Relaxed structures: I4/mmm TaNi2(001) on P63/mmc Co(0001)

5 cells of TaNi2(001) on 9 of Co(0001), with [1-10] along [1-100]; the film is strained by +0.1% and −3.6% in the plane and +1.5% along its normal. The learned potential PET-MAD placed the film on the substrate, for up to three pairs of terminations. DFT then relaxed up to 6 Å on each side of the interface, with the rest of the substrate held and the rest of the film rigid, and the same atoms of each slab alone.

The interface (54 Co, 30 Ni and 15 Ta atoms), relaxed in r2SCAN+rVV10:
99
Lattice="0 4.2717 0 -11.0982 -2.1358 0 0 0 35.84" pbc="T T F"
Co -8.632 -0.712 6.744
Co -6.166 -0.712 6.744
Co -3.699 -0.712 6.744
Co -9.865 1.424 6.744
Co -7.399 1.424 6.744
Co -4.933 1.424 6.744
Co -2.466 1.424 6.744
Co 0 1.424 6.744
Co -1.233 3.56 6.744
Co -9.865 -1.424 8.745
Co -7.399 -1.424 8.745
Co -8.632 0.712 8.745
Co -6.166 0.712 8.745
Co -3.699 0.712 8.745
Co -1.233 0.712 8.745
Co -4.933 2.848 8.745
Co -2.466 2.848 8.745
Co 0 2.848 8.745
Co -8.632 -0.712 10.747
Co -6.166 -0.712 10.747
Co -3.699 -0.712 10.747
Co -9.865 1.424 10.747
Co -7.399 1.424 10.747
Co -4.933 1.424 10.747
Co -2.466 1.424 10.747
Co 0 1.424 10.747
Co -1.233 3.56 10.747
Co -9.869 -1.42 12.718
Co -11.093 0.715 12.715
Co -8.633 0.71 12.71
Co -6.162 0.711 12.712
Co -3.704 0.714 12.713
Co -1.233 0.71 12.709
Co -7.399 2.845 12.711
Co -2.466 2.846 12.711
Co -4.931 2.852 12.719
Co -2.471 1.408 14.75
Co -8.629 -0.726 14.766
Co -6.181 -0.72 14.777
Co -9.845 1.423 14.781
Co -7.396 1.405 14.751
Co -4.941 1.427 14.783
Co -0.026 1.423 14.778
Co -1.23 3.547 14.755
Co -3.677 3.555 14.779
Co -9.921 -1.335 16.729
Co -1.295 0.644 16.728
Co -8.598 0.669 16.734
Co -6.176 0.714 16.732
Co -11.056 0.783 16.729
Co -3.729 0.757 16.731
Co -7.43 2.753 16.728
Co -2.412 2.764 16.722
Co -4.913 2.947 16.736
Ni -7.262 -0.312 18.697
Ni -2.849 -0.325 18.678
Ni -9.466 1.78 18.679
Ni -5.079 1.76 18.697
Ni -0.632 1.797 18.674
Ta -5.053 -0.355 19.921
Ta -9.497 -0.345 19.902
Ta -7.278 1.805 19.929
Ta -2.844 1.801 19.907
Ta -0.614 3.934 19.892
Ni -2.822 -0.339 21.242
Ni -9.507 1.788 21.243
Ni -0.62 1.795 21.239
Ni -7.266 -0.336 21.255
Ni -5.069 1.781 21.255
Ni -5.043 -0.35 22.533
Ni -9.492 -0.346 22.527
Ni -7.289 1.797 22.536
Ni -2.842 1.795 22.529
Ni -0.617 3.929 22.529
Ta -7.276 -0.344 23.872
Ta -2.837 -0.344 23.872
Ta -9.496 1.792 23.872
Ta -5.057 1.792 23.872
Ta -0.618 1.792 23.872
Ni -9.498 -0.343 25.194
Ni -5.059 -0.343 25.194
Ni -7.278 1.793 25.194
Ni -2.839 1.793 25.194
Ni -0.619 3.929 25.194
Ni -7.281 -0.345 26.47
Ni -2.842 -0.345 26.47
Ni -9.501 1.791 26.47
Ni -5.061 1.791 26.47
Ni -0.622 1.79 26.47
Ta -9.507 -0.35 27.854
Ta -5.068 -0.35 27.854
Ta -7.287 1.786 27.854
Ta -2.848 1.786 27.854
Ta -0.628 3.922 27.854
Ni -7.288 -0.349 29.124
Ni -2.848 -0.349 29.124
Ni -9.507 1.787 29.124
Ni -5.068 1.787 29.124
Ni -0.629 1.787 29.124

The strained slab of I4/mmm TaNi2(001) alone (30 Ni and 15 Ta atoms), relaxed in r2SCAN+rVV10:
45
Lattice="0 4.2717 0 -11.0982 -2.1358 0 0 0 24" pbc="T T F"
Ni -7.279 -0.348 6.744
Ni -2.84 -0.347 6.747
Ni -9.493 1.789 6.748
Ni -5.05 1.789 6.745
Ni -0.615 1.789 6.74
Ta -9.497 -0.347 8.037
Ta -5.059 -0.347 8.038
Ta -7.272 1.788 8.038
Ta -2.832 1.789 8.037
Ta -0.617 3.925 8.036
Ni -7.288 -0.348 9.387
Ni -2.845 -0.347 9.387
Ni -9.488 1.789 9.387
Ni -5.04 1.789 9.387
Ni -0.614 1.789 9.384
Ni -9.5 -0.347 10.663
Ni -5.068 -0.347 10.662
Ni -7.263 1.788 10.662
Ni -2.826 1.789 10.663
Ni -0.618 3.924 10.663
Ta -7.275 -0.347 12.006
Ta -2.836 -0.347 12.006
Ta -9.495 1.789 12.006
Ta -5.055 1.789 12.006
Ta -0.616 1.789 12.006
Ni -9.497 -0.347 13.328
Ni -5.057 -0.347 13.328
Ni -7.277 1.789 13.328
Ni -2.838 1.789 13.328
Ni -0.618 3.925 13.328
Ni -7.28 -0.349 14.604
Ni -2.84 -0.349 14.604
Ni -9.499 1.787 14.604
Ni -5.06 1.787 14.604
Ni -0.621 1.787 14.604
Ta -9.506 -0.353 15.988
Ta -5.066 -0.353 15.988
Ta -7.286 1.783 15.988
Ta -2.847 1.783 15.988
Ta -0.627 3.919 15.988
Ni -7.286 -0.352 17.258
Ni -2.847 -0.352 17.258
Ni -9.506 1.783 17.258
Ni -5.067 1.783 17.258
Ni -0.627 1.783 17.258
